Relaxed structures from a DFT study of S at the coincidence interface of Ir(111) with N-terminated TiN(111)

They can include metastable forms and reference structures, such as a clean host or a free molecule. Learned potentials proposed many of the starting structures, and made any amorphous part.

A periodic cell (Ir93N52STi39), relaxed in r2SCAN with the first 42 atoms held:
185
Lattice="10.8748 0 0 -5.4374 9.4178 0 0.0246 1.0838 21.7513" pbc="T T T"
Ti 7.55 0.943 17.796
Ti -0.409 1.743 17.827
Ti 2.505 2.425 17.762
Ti 5.468 3.04 17.786
Ti 0.479 4.67 17.812
Ti 3.389 5.272 17.8
Ti 1.255 7.512 17.805
Ti 4.16 8.182 17.803
Ti -3.866 8.955 17.81
Ti -0.899 9.644 17.826
Ti 8.428 3.881 17.874
Ti 6.262 5.952 17.871
Ti -1.74 6.808 17.893
N 5.825 1.366 18.747
N 0.884 2.955 18.691
N 3.794 3.553 18.684
N -2.586 10.158 18.69
N 8.801 2.199 18.814
N 6.695 4.219 18.769
N -1.159 5.136 18.775
N 1.765 5.807 18.752
N 4.616 6.474 18.802
N -3.465 7.292 18.777
N -0.461 7.974 18.8
N 5.375 9.483 18.754
N 2.506 8.688 18.97
Ir 9.23 3.09 20.644
Ir 5.172 5.687 20.643
Ir -1.414 7.909 20.645
Ir 1.109 3.146 20.675
Ir 3.842 3.274 20.67
Ir 6.533 3.368 20.664
Ir -0.319 5.431 20.665
Ir 2.393 5.567 20.666
Ir 1.184 7.924 20.712
Ir 3.858 7.929 20.713
Ir 6.763 7.881 20.669
Ir 2.51 10.25 20.707
Ir 5.287 10.157 20.667
Ir -2.848 10.258 20.674
Ir -0.138 10.369 20.663
Ir 7.953 5.562 20.823
Ir -0.228 1.31 1.108
Ir 2.494 1.343 1.1
Ir 7.893 1.321 1.103
Ir 5.188 1.372 1.104
Ir -1.597 3.643 1.14
Ir 1.111 3.663 1.104
Ir 3.827 3.708 1.111
Ir 6.528 3.721 1.144
Ir -0.197 6.028 1.102
Ir 2.489 6.033 1.132
Ir -2.89 6.072 1.141
Ir 5.222 6.079 1.102
Ir -4.259 8.403 1.107
Ir -1.555 8.418 1.109
Ir 1.128 8.41 1.128
Ir 3.87 8.397 1.129
Ir 1.128 0.564 3.326
Ir 3.835 0.563 3.335
Ir 6.568 0.552 3.313
Ir 9.289 0.55 3.32
Ir -0.235 2.909 3.327
Ir 2.479 2.916 3.332
Ir 5.214 2.906 3.332
Ir 7.931 2.899 3.332
Ir -1.572 5.263 3.332
Ir 1.137 5.272 3.313
Ir 3.867 5.282 3.328
Ir 6.591 5.263 3.323
Ir -2.94 7.619 3.342
Ir -0.214 7.624 3.335
Ir 2.502 7.623 3.317
Ir 5.228 7.624 3.313
Ir 3.835 2.128 5.528
Ir 6.569 2.116 5.535
Ir -0.195 4.488 5.546
Ir 2.499 4.51 5.516
Ir 5.232 4.486 5.514
Ir 7.973 4.477 5.535
Ir -1.576 6.832 5.54
Ir 6.587 6.829 5.542
Ir -0.248 9.187 5.534
Ir 5.207 9.19 5.549
Ir 1.137 2.133 5.563
Ir 9.297 2.116 5.555
Ir 3.865 6.842 5.552
Ir 1.139 6.855 5.553
Ir -2.962 9.196 5.562
Ir 2.491 9.193 5.552
Ir 5.143 1.316 7.708
Ir 6.643 3.668 7.697
Ir 3.864 3.759 7.672
Ir 5.225 6.02 7.737
Ir -0.244 1.341 7.777
Ir 7.938 1.317 7.78
Ir 2.435 1.366 7.815
Ir -1.518 3.674 7.767
Ir 1.22 3.754 7.77
Ir -2.923 6.006 7.763
Ir -0.201 6.082 7.774
Ir 2.527 6.112 7.77
Ir -4.347 8.378 7.772
Ir -1.646 8.396 7.773
Ir 3.858 8.415 7.775
Ir 1.11 8.457 7.772
S 5.218 3.073 9.469
Ir 6.343 0.781 9.947
Ir 2.808 3.152 9.944
Ir 6.675 5.026 9.929
Ir -1.473 5.205 9.94
Ir 1.242 5.427 9.933
Ir 5.075 7.313 9.949
Ir -3.071 7.475 9.944
Ir -0.292 7.724 9.936
Ir 2.468 7.933 9.94
Ir 3.529 0.504 9.985
Ir 8.271 2.685 9.956
Ir 0.099 2.927 9.955
Ir -4.663 9.775 9.968
N 5.896 1.395 11.835
N 8.746 2.141 11.806
N 0.757 2.862 11.85
N 3.7 3.598 11.779
N 4.622 6.548 11.756
N 2.563 8.669 11.793
N 5.431 9.45 11.78
N 2.972 0.681 11.886
N 6.667 4.398 11.854
N -1.295 5.088 11.92
N 1.643 5.753 11.856
N -3.32 7.276 11.911
N -0.389 7.922 11.915
Ti 4.223 1.92 12.724
Ti 7.092 2.682 12.74
Ti 2.06 4.049 12.711
Ti 4.953 4.859 12.689
Ti 2.927 6.986 12.726
Ti 1.265 1.168 12.762
Ti -0.896 3.36 12.774
Ti 7.898 5.579 12.804
Ti -0.001 6.23 12.812
Ti 5.848 7.755 12.778
Ti -2.035 8.434 12.82
Ti 0.892 9.151 12.765
Ti 3.768 9.902 12.815
N 7.531 0.948 14.098
N -0.434 1.692 14.101
N 2.498 2.408 14.091
N 5.433 3.124 14.074
N 8.352 3.856 14.125
N 0.405 4.584 14.129
N 3.356 5.306 14.075
N 6.267 6.039 14.117
N 1.27 7.474 14.117
N 4.189 8.201 14.085
N -3.775 8.932 14.126
N -0.828 9.643 14.12
N -1.68 6.755 14.164
Ti 3.781 3.619 15.249
Ti 5.866 1.395 15.281
Ti 8.748 2.154 15.314
Ti 0.803 2.902 15.271
Ti 6.677 4.325 15.305
Ti -1.271 5.076 15.338
Ti 1.717 5.798 15.294
Ti 4.615 6.54 15.293
Ti -3.366 7.25 15.334
Ti -0.391 7.948 15.335
Ti 2.53 8.672 15.302
Ti 5.403 9.438 15.303
Ti -2.516 10.135 15.284
N 4.18 1.914 16.443
N 2.106 4.106 16.447
N 1.241 1.213 16.457
N 7.111 2.634 16.493
N -0.843 3.384 16.49
N 5.021 4.815 16.472
N 7.938 5.549 16.532
N 0.016 6.284 16.502
N 2.932 6.999 16.506
N 5.832 7.726 16.5
N -2.1 8.446 16.493
N 0.845 9.163 16.51
N 3.754 9.895 16.513

A periodic cell (Ir92N52STi39), relaxed in r2SCAN with the first 42 atoms held:
184
Lattice="10.8748 0 0 -5.4374 9.4178 0 0.0246 1.0838 21.7513" pbc="T T T"
Ti 7.55 0.943 17.796
Ti -0.409 1.743 17.827
Ti 2.505 2.425 17.762
Ti 5.468 3.04 17.786
Ti 0.479 4.67 17.812
Ti 3.389 5.272 17.8
Ti 1.255 7.512 17.805
Ti 4.16 8.182 17.803
Ti -3.866 8.955 17.81
Ti -0.899 9.644 17.826
Ti 8.428 3.881 17.874
Ti 6.262 5.952 17.871
Ti -1.74 6.808 17.893
N 5.825 1.366 18.747
N 0.884 2.955 18.691
N 3.794 3.553 18.684
N -2.586 10.158 18.69
N 8.801 2.199 18.814
N 6.695 4.219 18.769
N -1.159 5.136 18.775
N 1.765 5.807 18.752
N 4.616 6.474 18.802
N -3.465 7.292 18.777
N -0.461 7.974 18.8
N 5.375 9.483 18.754
N 2.506 8.688 18.97
Ir 9.23 3.09 20.644
Ir 5.172 5.687 20.643
Ir -1.414 7.909 20.645
Ir 1.109 3.146 20.675
Ir 3.842 3.274 20.67
Ir 6.533 3.368 20.664
Ir -0.319 5.431 20.665
Ir 2.393 5.567 20.666
Ir 1.184 7.924 20.712
Ir 3.858 7.929 20.713
Ir 6.763 7.881 20.669
Ir 2.51 10.25 20.707
Ir 5.287 10.157 20.667
Ir -2.848 10.258 20.674
Ir -0.138 10.369 20.663
Ir 7.953 5.562 20.823
Ir -0.231 1.306 1.112
Ir 2.489 1.34 1.1
Ir 7.89 1.315 1.106
Ir 5.184 1.367 1.105
Ir -1.601 3.638 1.147
Ir 1.11 3.658 1.109
Ir 3.825 3.703 1.118
Ir 6.526 3.716 1.144
Ir -0.197 6.02 1.117
Ir 2.486 6.026 1.135
Ir 5.218 6.074 1.103
Ir -4.265 8.4 1.11
Ir -1.566 8.416 1.125
Ir 1.123 8.406 1.131
Ir 3.864 8.392 1.133
Ir -2.908 6.056 1.163
Ir 6.563 0.545 3.319
Ir 9.287 0.54 3.326
Ir 1.129 0.555 3.333
Ir 3.835 0.553 3.336
Ir -0.236 2.9 3.334
Ir 2.484 2.908 3.347
Ir 5.206 2.894 3.347
Ir 7.923 2.888 3.339
Ir -1.586 5.249 3.35
Ir 6.575 5.246 3.345
Ir 1.132 5.257 3.325
Ir 3.858 5.266 3.334
Ir -2.949 7.609 3.345
Ir -0.22 7.617 3.345
Ir 2.496 7.612 3.325
Ir 5.221 7.611 3.317
Ir -0.206 4.473 5.547
Ir 5.207 4.453 5.539
Ir -1.588 6.823 5.549
Ir 1.129 6.83 5.543
Ir -0.254 9.18 5.549
Ir 1.15 2.13 5.578
Ir 3.832 2.133 5.579
Ir 6.539 2.107 5.554
Ir 9.296 2.107 5.563
Ir 2.516 4.475 5.56
Ir 7.943 4.457 5.575
Ir 3.856 6.807 5.559
Ir 6.573 6.806 5.559
Ir -2.962 9.185 5.563
Ir 2.488 9.181 5.551
Ir 5.209 9.176 5.556
Ir 5.154 1.289 7.744
Ir 6.596 3.592 7.743
Ir 2.469 6.129 7.728
Ir -0.234 1.337 7.784
Ir 7.92 1.3 7.783
Ir 2.475 1.387 7.788
Ir -1.532 3.656 7.784
Ir 1.228 3.763 7.757
Ir -2.911 6.004 7.765
Ir 5.154 5.974 7.763
Ir -0.212 6.065 7.77
Ir -4.359 8.348 7.781
Ir -1.654 8.405 7.78
Ir 1.113 8.44 7.774
Ir 3.857 8.41 7.775
S 4.78 4.109 9.04
Ir 2.905 3.231 9.735
Ir 3.6 0.582 9.948
Ir 6.382 0.709 9.94
Ir 0.111 2.914 9.941
Ir 6.69 5.057 9.944
Ir -1.478 5.196 9.936
Ir 1.27 5.408 9.91
Ir -3.041 7.5 9.939
Ir -0.28 7.703 9.936
Ir 2.496 7.889 9.943
Ir 8.206 2.681 9.952
Ir 5.088 7.388 9.954
Ir -4.624 9.789 9.961
N 3.722 3.611 11.729
N 5.911 1.414 11.763
N 8.752 2.156 11.789
N 0.768 2.878 11.838
N 6.666 4.401 11.848
N 1.654 5.761 11.839
N 4.628 6.57 11.757
N 2.561 8.683 11.769
N 5.442 9.468 11.775
N 2.979 0.701 11.851
N -1.288 5.092 11.912
N -3.314 7.295 11.906
N -0.38 7.934 11.903
Ti 4.24 1.943 12.632
Ti 1.276 1.186 12.75
Ti 7.099 2.688 12.719
Ti 2.082 4.053 12.672
Ti 4.959 4.872 12.673
Ti 2.93 7.001 12.73
Ti -0.885 3.365 12.765
Ti 7.907 5.592 12.784
Ti 0.008 6.239 12.797
Ti 5.851 7.772 12.772
Ti -2.025 8.453 12.802
Ti 0.899 9.164 12.774
Ti 3.774 9.914 12.802
N 7.532 0.959 14.082
N -0.429 1.703 14.092
N 2.506 2.421 14.075
N 5.434 3.128 14.057
N 8.353 3.867 14.118
N 0.41 4.59 14.119
N 3.363 5.31 14.059
N 6.272 6.048 14.113
N 1.272 7.482 14.107
N 4.191 8.213 14.08
N -3.767 8.945 14.117
N -0.824 9.657 14.102
N -1.674 6.764 14.154
Ti 3.781 3.623 15.232
Ti 5.863 1.406 15.266
Ti 8.745 2.157 15.305
Ti 0.803 2.912 15.265
Ti 6.686 4.337 15.301
Ti -1.268 5.082 15.33
Ti 1.718 5.803 15.284
Ti 4.618 6.546 15.288
Ti -3.361 7.26 15.326
Ti -0.385 7.95 15.328
Ti 2.529 8.68 15.298
Ti 5.405 9.448 15.298
Ti -2.504 10.143 15.269
N 1.245 1.219 16.45
N 4.183 1.921 16.435
N 2.108 4.109 16.439
N 7.11 2.639 16.487
N -0.84 3.389 16.485
N 5.022 4.819 16.464
N 7.939 5.553 16.527
N 0.018 6.288 16.499
N 2.934 7.003 16.502
N 5.835 7.732 16.496
N -2.096 8.453 16.486
N 0.845 9.169 16.504
N 3.756 9.901 16.51

A periodic cell (Ir92N52STi39), relaxed in r2SCAN with the first 42 atoms held:
184
Lattice="10.8748 0 0 -5.4374 9.4178 0 0.0246 1.0838 21.7513" pbc="T T T"
Ti 7.55 0.943 17.796
Ti -0.409 1.743 17.827
Ti 2.505 2.425 17.762
Ti 5.468 3.04 17.786
Ti 0.479 4.67 17.812
Ti 3.389 5.272 17.8
Ti 1.255 7.512 17.805
Ti 4.16 8.182 17.803
Ti -3.866 8.955 17.81
Ti -0.899 9.644 17.826
Ti 8.428 3.881 17.874
Ti 6.262 5.952 17.871
Ti -1.74 6.808 17.893
N 5.825 1.366 18.747
N 0.884 2.955 18.691
N 3.794 3.553 18.684
N -2.586 10.158 18.69
N 8.801 2.199 18.814
N 6.695 4.219 18.769
N -1.159 5.136 18.775
N 1.765 5.807 18.752
N 4.616 6.474 18.802
N -3.465 7.292 18.777
N -0.461 7.974 18.8
N 5.375 9.483 18.754
N 2.506 8.688 18.97
Ir 9.23 3.09 20.644
Ir 5.172 5.687 20.643
Ir -1.414 7.909 20.645
Ir 1.109 3.146 20.675
Ir 3.842 3.274 20.67
Ir 6.533 3.368 20.664
Ir -0.319 5.431 20.665
Ir 2.393 5.567 20.666
Ir 1.184 7.924 20.712
Ir 3.858 7.929 20.713
Ir 6.763 7.881 20.669
Ir 2.51 10.25 20.707
Ir 5.287 10.157 20.667
Ir -2.848 10.258 20.674
Ir -0.138 10.369 20.663
Ir 7.953 5.562 20.823
Ir -0.235 1.306 1.11
Ir 2.487 1.336 1.099
Ir 7.886 1.315 1.103
Ir 5.182 1.365 1.107
Ir -1.606 3.64 1.142
Ir 1.105 3.656 1.107
Ir 3.819 3.701 1.113
Ir 6.52 3.713 1.144
Ir -0.203 6.02 1.108
Ir 2.481 6.025 1.137
Ir -2.901 6.06 1.148
Ir 5.215 6.07 1.103
Ir -4.265 8.395 1.106
Ir -1.561 8.409 1.114
Ir 1.121 8.403 1.135
Ir 3.862 8.389 1.13
Ir 6.558 0.542 3.316
Ir 9.275 0.538 3.321
Ir 1.115 0.551 3.323
Ir 3.827 0.551 3.337
Ir -0.248 2.896 3.326
Ir 2.468 2.904 3.333
Ir 5.202 2.892 3.343
Ir 7.915 2.887 3.333
Ir 6.571 5.248 3.325
Ir 1.132 5.259 3.328
Ir 3.854 5.266 3.334
Ir -2.957 7.599 3.336
Ir -0.225 7.613 3.344
Ir 2.494 7.609 3.323
Ir 5.214 7.609 3.312
Ir -1.593 5.241 3.356
Ir 3.826 2.105 5.533
Ir -0.227 4.477 5.542
Ir 2.49 4.484 5.538
Ir 5.212 4.455 5.543
Ir -1.601 6.825 5.531
Ir 6.562 6.804 5.546
Ir -2.978 9.164 5.536
Ir 5.186 9.17 5.549
Ir 1.116 2.113 5.555
Ir 6.544 2.106 5.558
Ir 9.273 2.107 5.552
Ir 7.93 4.455 5.565
Ir 1.126 6.836 5.556
Ir 3.848 6.814 5.565
Ir -0.257 9.178 5.553
Ir 2.476 9.177 5.555
Ir 2.406 1.319 7.748
Ir 3.866 3.693 7.736
Ir 1.129 3.773 7.724
Ir -0.28 1.324 7.782
Ir 5.157 1.337 7.753
Ir 7.902 1.311 7.772
Ir 6.562 3.637 7.786
Ir -1.557 3.652 7.772
Ir 5.208 5.948 7.768
Ir -2.947 5.998 7.766
Ir -0.239 6.079 7.759
Ir 2.51 6.079 7.798
Ir -4.37 8.353 7.763
Ir -1.657 8.392 7.762
Ir 1.102 8.436 7.771
Ir 3.844 8.39 7.767
S 2.799 2.773 9.521
Ir 3.59 0.532 9.939
Ir 6.373 0.747 9.936
Ir 8.203 2.695 9.948
Ir 0.046 2.912 9.939
Ir 6.697 5.038 9.938
Ir -1.502 5.211 9.931
Ir 1.175 5.494 9.936
Ir 5.064 7.292 9.941
Ir -3.078 7.513 9.936
Ir -0.312 7.728 9.933
Ir 2.488 7.898 9.936
Ir -4.712 9.74 9.957
N 5.918 1.423 11.778
N 8.76 2.158 11.791
N 0.795 2.908 11.829
N 6.683 4.411 11.82
N 1.661 5.745 11.836
N 4.633 6.575 11.768
N 2.565 8.682 11.769
N 5.438 9.473 11.788
N 3.003 0.726 11.866
N 3.783 3.633 11.891
N -1.28 5.098 11.911
N -3.307 7.284 11.904
N -0.369 7.928 11.911
Ti 1.289 1.212 12.722
Ti 4.263 1.967 12.685
Ti 7.115 2.7 12.716
Ti 2.13 4.057 12.734
Ti 4.986 4.873 12.687
Ti 2.936 6.997 12.724
Ti -0.859 3.366 12.755
Ti 7.929 5.594 12.817
Ti 0.023 6.234 12.821
Ti 5.864 7.782 12.761
Ti -2.021 8.467 12.782
Ti 0.905 9.169 12.762
Ti 3.774 9.917 12.81
N 7.537 0.958 14.087
N -0.423 1.706 14.09
N 2.508 2.417 14.094
N 5.464 3.131 14.09
N 8.362 3.868 14.119
N 0.413 4.591 14.131
N 3.364 5.325 14.084
N 6.279 6.048 14.123
N 1.279 7.484 14.111
N 4.198 8.215 14.083
N -3.763 8.948 14.113
N -0.817 9.655 14.113
N -1.671 6.767 14.153
Ti 5.877 1.401 15.276
Ti 8.752 2.164 15.305
Ti 0.803 2.912 15.269
Ti 3.792 3.627 15.258
Ti 6.693 4.336 15.309
Ti -1.262 5.081 15.337
Ti 1.721 5.809 15.297
Ti 4.623 6.551 15.287
Ti -3.353 7.263 15.327
Ti -0.388 7.949 15.328
Ti 2.53 8.678 15.299
Ti 5.41 9.448 15.297
Ti -2.506 10.148 15.267
N 4.187 1.92 16.442
N 2.114 4.11 16.445
N 1.247 1.217 16.451
N 7.117 2.639 16.492
N -0.837 3.388 16.489
N 5.028 4.822 16.473
N 7.943 5.556 16.531
N 0.02 6.29 16.502
N 2.938 7.006 16.505
N 5.839 7.737 16.495
N -2.094 8.453 16.488
N 0.849 9.169 16.506
N 3.76 9.902 16.509

A periodic cell (Ir93N52STi39), relaxed in r2SCAN with the first 42 atoms held:
185
Lattice="10.8748 0 0 -5.4374 9.4178 0 0.0246 1.0838 21.7513" pbc="T T T"
Ti 7.55 0.943 17.796
Ti -0.409 1.743 17.827
Ti 2.505 2.425 17.762
Ti 5.468 3.04 17.786
Ti 0.479 4.67 17.812
Ti 3.389 5.272 17.8
Ti 1.255 7.512 17.805
Ti 4.16 8.182 17.803
Ti -3.866 8.955 17.81
Ti -0.899 9.644 17.826
Ti 8.428 3.881 17.874
Ti 6.262 5.952 17.871
Ti -1.74 6.808 17.893
N 5.825 1.366 18.747
N 0.884 2.955 18.691
N 3.794 3.553 18.684
N -2.586 10.158 18.69
N 8.801 2.199 18.814
N 6.695 4.219 18.769
N -1.159 5.136 18.775
N 1.765 5.807 18.752
N 4.616 6.474 18.802
N -3.465 7.292 18.777
N -0.461 7.974 18.8
N 5.375 9.483 18.754
N 2.506 8.688 18.97
Ir 9.23 3.09 20.644
Ir 5.172 5.687 20.643
Ir -1.414 7.909 20.645
Ir 1.109 3.146 20.675
Ir 3.842 3.274 20.67
Ir 6.533 3.368 20.664
Ir -0.319 5.431 20.665
Ir 2.393 5.567 20.666
Ir 1.184 7.924 20.712
Ir 3.858 7.929 20.713
Ir 6.763 7.881 20.669
Ir 2.51 10.25 20.707
Ir 5.287 10.157 20.667
Ir -2.848 10.258 20.674
Ir -0.138 10.369 20.663
Ir 7.953 5.562 20.823
Ir -0.231 1.309 1.109
Ir 2.491 1.341 1.097
Ir 7.891 1.319 1.101
Ir 5.188 1.37 1.101
Ir -1.599 3.642 1.143
Ir 1.11 3.661 1.109
Ir 3.826 3.704 1.111
Ir 6.526 3.717 1.143
Ir -0.196 6.024 1.103
Ir 2.486 6.028 1.134
Ir -2.888 6.065 1.142
Ir 5.22 6.076 1.101
Ir -4.261 8.402 1.104
Ir -1.56 8.414 1.11
Ir 1.124 8.408 1.127
Ir 3.865 8.394 1.13
Ir 6.567 0.547 3.308
Ir 9.286 0.545 3.32
Ir 1.127 0.558 3.326
Ir 3.836 0.551 3.321
Ir -0.237 2.902 3.331
Ir 2.477 2.909 3.332
Ir 5.212 2.898 3.338
Ir 7.927 2.895 3.331
Ir -1.584 5.253 3.35
Ir 1.135 5.262 3.325
Ir 3.862 5.274 3.324
Ir 6.586 5.258 3.32
Ir -2.937 7.619 3.33
Ir -0.216 7.62 3.34
Ir 2.499 7.618 3.318
Ir 5.225 7.62 3.307
Ir 3.839 2.111 5.525
Ir 6.559 2.108 5.541
Ir 2.501 4.489 5.525
Ir 5.235 4.466 5.512
Ir -1.578 6.836 5.543
Ir 1.132 6.845 5.539
Ir 3.865 6.839 5.541
Ir 6.597 6.827 5.514
Ir -0.249 9.189 5.543
Ir 2.485 9.19 5.549
Ir 5.204 9.187 5.549
Ir 1.132 2.129 5.568
Ir 9.294 2.111 5.556
Ir -0.206 4.476 5.555
Ir 7.959 4.464 5.558
Ir -2.965 9.193 5.569
Ir 6.626 3.627 7.725
Ir 3.909 3.679 7.681
Ir 5.244 6.03 7.671
Ir 2.48 6.121 7.722
Ir -0.245 1.332 7.782
Ir 5.159 1.349 7.752
Ir 7.915 1.309 7.774
Ir 2.449 1.38 7.801
Ir -1.538 3.661 7.779
Ir 1.202 3.756 7.794
Ir -2.907 6.004 7.76
Ir -0.211 6.078 7.777
Ir -4.348 8.371 7.77
Ir -1.641 8.416 7.78
Ir 1.101 8.447 7.771
Ir 3.846 8.422 7.774
S 4.428 4.904 9.565
Ir 6.354 0.74 9.928
Ir 8.186 2.69 9.947
Ir 6.704 4.996 9.937
Ir -1.492 5.21 9.939
Ir 1.245 5.44 9.927
Ir -3.042 7.508 9.937
Ir -0.297 7.722 9.94
Ir 2.47 7.922 9.937
Ir 3.578 0.559 9.974
Ir 0.041 2.915 9.953
Ir 2.774 3.16 9.96
Ir 5.051 7.314 9.966
Ir -4.665 9.752 9.969
N 5.905 1.405 11.772
N 8.747 2.157 11.789
N 0.765 2.871 11.833
N 3.713 3.578 11.807
N 4.632 6.564 11.839
N 2.559 8.673 11.779
N 5.43 9.468 11.792
N 2.968 0.673 11.874
N 6.645 4.398 11.852
N -1.29 5.085 11.913
N 1.651 5.754 11.856
N -3.315 7.28 11.907
N -0.387 7.925 11.912
Ti 4.237 1.904 12.664
Ti 7.091 2.683 12.712
Ti 2.061 4.045 12.725
Ti 2.927 6.992 12.745
Ti 1.269 1.178 12.763
Ti -0.89 3.358 12.781
Ti 4.953 4.84 12.781
Ti 7.905 5.575 12.781
Ti 0.005 6.23 12.808
Ti 5.854 7.761 12.763
Ti -2.03 8.432 12.82
Ti 0.899 9.152 12.772
Ti 3.77 9.91 12.806
N 7.529 0.954 14.086
N -0.435 1.699 14.095
N 2.495 2.408 14.096
N 5.434 3.122 14.073
N 8.349 3.862 14.121
N 0.404 4.586 14.127
N 3.349 5.31 14.085
N 6.273 6.041 14.128
N 1.268 7.484 14.116
N 4.188 8.213 14.095
N -3.773 8.938 14.127
N -0.829 9.651 14.111
N -1.676 6.756 14.16
Ti 5.859 1.411 15.267
Ti 8.742 2.155 15.306
Ti 0.793 2.905 15.275
Ti 3.771 3.617 15.258
Ti 6.691 4.331 15.313
Ti -1.267 5.084 15.336
Ti 1.722 5.801 15.292
Ti 4.613 6.549 15.304
Ti -3.367 7.253 15.332
Ti -0.388 7.949 15.334
Ti 2.52 8.682 15.306
Ti 5.401 9.446 15.302
Ti -2.512 10.143 15.278
N 4.181 1.915 16.445
N 2.103 4.107 16.449
N 1.241 1.214 16.456
N 7.11 2.636 16.492
N -0.844 3.386 16.489
N 5.022 4.816 16.472
N 7.938 5.55 16.532
N 0.012 6.288 16.503
N 2.931 7.005 16.508
N 5.833 7.731 16.502
N -2.099 8.45 16.49
N 0.844 9.167 16.507
N 3.754 9.9 16.512

A periodic cell (Ir93N52STi39), relaxed in r2SCAN with the first 42 atoms held:
185
Lattice="10.8748 0 0 -5.4374 9.4178 0 0.0246 1.0838 21.7513" pbc="T T T"
Ti 7.55 0.943 17.796
Ti -0.409 1.743 17.827
Ti 2.505 2.425 17.762
Ti 5.468 3.04 17.786
Ti 0.479 4.67 17.812
Ti 3.389 5.272 17.8
Ti 1.255 7.512 17.805
Ti 4.16 8.182 17.803
Ti -3.866 8.955 17.81
Ti -0.899 9.644 17.826
Ti 8.428 3.881 17.874
Ti 6.262 5.952 17.871
Ti -1.74 6.808 17.893
N 5.825 1.366 18.747
N 0.884 2.955 18.691
N 3.794 3.553 18.684
N -2.586 10.158 18.69
N 8.801 2.199 18.814
N 6.695 4.219 18.769
N -1.159 5.136 18.775
N 1.765 5.807 18.752
N 4.616 6.474 18.802
N -3.465 7.292 18.777
N -0.461 7.974 18.8
N 5.375 9.483 18.754
N 2.506 8.688 18.97
Ir 9.23 3.09 20.644
Ir 5.172 5.687 20.643
Ir -1.414 7.909 20.645
Ir 1.109 3.146 20.675
Ir 3.842 3.274 20.67
Ir 6.533 3.368 20.664
Ir -0.319 5.431 20.665
Ir 2.393 5.567 20.666
Ir 1.184 7.924 20.712
Ir 3.858 7.929 20.713
Ir 6.763 7.881 20.669
Ir 2.51 10.25 20.707
Ir 5.287 10.157 20.667
Ir -2.848 10.258 20.674
Ir -0.138 10.369 20.663
Ir 7.953 5.562 20.823
Ir -0.231 1.309 1.11
Ir 2.489 1.342 1.097
Ir 7.891 1.319 1.101
Ir 5.187 1.371 1.102
Ir -1.599 3.642 1.144
Ir 1.109 3.66 1.108
Ir 3.825 3.705 1.113
Ir 6.526 3.718 1.145
Ir -0.196 6.021 1.106
Ir 2.486 6.029 1.137
Ir -2.891 6.066 1.141
Ir 5.219 6.075 1.102
Ir -4.262 8.4 1.103
Ir -1.56 8.415 1.111
Ir 1.126 8.408 1.132
Ir 3.866 8.394 1.131
Ir 6.566 0.55 3.312
Ir 9.285 0.546 3.32
Ir 1.127 0.558 3.325
Ir 3.838 0.553 3.32
Ir -0.239 2.903 3.33
Ir 2.478 2.91 3.334
Ir 5.213 2.9 3.343
Ir 7.925 2.896 3.334
Ir -1.587 5.254 3.349
Ir 1.137 5.265 3.33
Ir 3.863 5.273 3.329
Ir 6.582 5.255 3.327
Ir -2.946 7.614 3.336
Ir -0.225 7.626 3.325
Ir 2.499 7.618 3.321
Ir 5.223 7.618 3.315
Ir 3.836 2.111 5.528
Ir 2.496 4.488 5.522
Ir 5.229 4.465 5.535
Ir -1.571 6.837 5.535
Ir 1.133 6.847 5.537
Ir 3.865 6.839 5.549
Ir 6.595 6.827 5.524
Ir -0.243 9.191 5.541
Ir 5.207 9.187 5.546
Ir 1.133 2.126 5.562
Ir 6.559 2.116 5.554
Ir 9.289 2.116 5.555
Ir -0.205 4.479 5.559
Ir 7.953 4.465 5.561
Ir -2.957 9.189 5.556
Ir 2.491 9.191 5.556
Ir 3.915 3.664 7.705
Ir 5.309 6.009 7.711
Ir 2.517 6.115 7.74
Ir -0.246 1.332 7.775
Ir 7.916 1.316 7.773
Ir 2.448 1.359 7.788
Ir 5.157 1.357 7.754
Ir 6.612 3.637 7.791
Ir -1.543 3.662 7.774
Ir 1.174 3.719 7.767
Ir -2.903 6.013 7.761
Ir -0.203 6.079 7.763
Ir -4.343 8.379 7.767
Ir -1.629 8.411 7.774
Ir 1.109 8.448 7.764
Ir 3.866 8.43 7.782
S 3.687 5.13 9.475
Ir 6.355 0.744 9.93
Ir 8.162 2.711 9.947
Ir 6.737 5.059 9.939
Ir -1.475 5.224 9.94
Ir 1.209 5.434 9.943
Ir -3.038 7.523 9.938
Ir -0.276 7.725 9.935
Ir 2.48 7.984 9.942
Ir 3.591 0.553 9.969
Ir 0.002 2.914 9.956
Ir 2.7 3.054 9.966
Ir 5.096 7.342 9.964
Ir -4.642 9.777 9.967
N 5.909 1.404 11.773
N 8.744 2.16 11.787
N 0.757 2.867 11.831
N 3.712 3.564 11.776
N 6.643 4.404 11.813
N 4.638 6.572 11.813
N 2.565 8.682 11.795
N 5.436 9.465 11.785
N 2.977 0.669 11.875
N -1.304 5.086 11.919
N 1.646 5.752 11.882
N -3.315 7.27 11.903
N -0.376 7.924 11.913
Ti 4.243 1.904 12.666
Ti 7.088 2.692 12.714
Ti 2.064 4.035 12.719
Ti 4.949 4.838 12.716
Ti 2.935 6.993 12.742
Ti 1.274 1.17 12.764
Ti -0.894 3.36 12.782
Ti 7.896 5.576 12.817
Ti 0.003 6.224 12.806
Ti 5.856 7.76 12.776
Ti -2.027 8.424 12.809
Ti 0.902 9.153 12.777
Ti 3.775 9.917 12.806
N 7.53 0.956 14.089
N -0.433 1.698 14.096
N 2.496 2.409 14.09
N 5.434 3.125 14.065
N 8.346 3.859 14.119
N 0.401 4.585 14.13
N 3.355 5.307 14.075
N 6.268 6.039 14.121
N 1.27 7.483 14.119
N 4.189 8.213 14.093
N -3.77 8.937 14.124
N -0.827 9.65 14.112
N -1.679 6.757 14.16
Ti 3.776 3.619 15.246
Ti 5.863 1.407 15.269
Ti 8.741 2.159 15.304
Ti 0.795 2.905 15.276
Ti 6.685 4.331 15.308
Ti -1.269 5.082 15.339
Ti 1.72 5.801 15.291
Ti 4.619 6.543 15.296
Ti -3.365 7.258 15.334
Ti -0.39 7.947 15.332
Ti 2.525 8.68 15.307
Ti 5.4 9.445 15.303
Ti -2.51 10.143 15.275
N 4.182 1.916 16.442
N 2.106 4.106 16.445
N 1.242 1.215 16.455
N 7.108 2.636 16.492
N -0.843 3.386 16.49
N 5.02 4.816 16.47
N 7.937 5.55 16.532
N 0.015 6.286 16.503
N 2.932 7.003 16.506
N 5.833 7.731 16.501
N -2.099 8.449 16.491
N 0.844 9.168 16.506
N 3.755 9.899 16.513
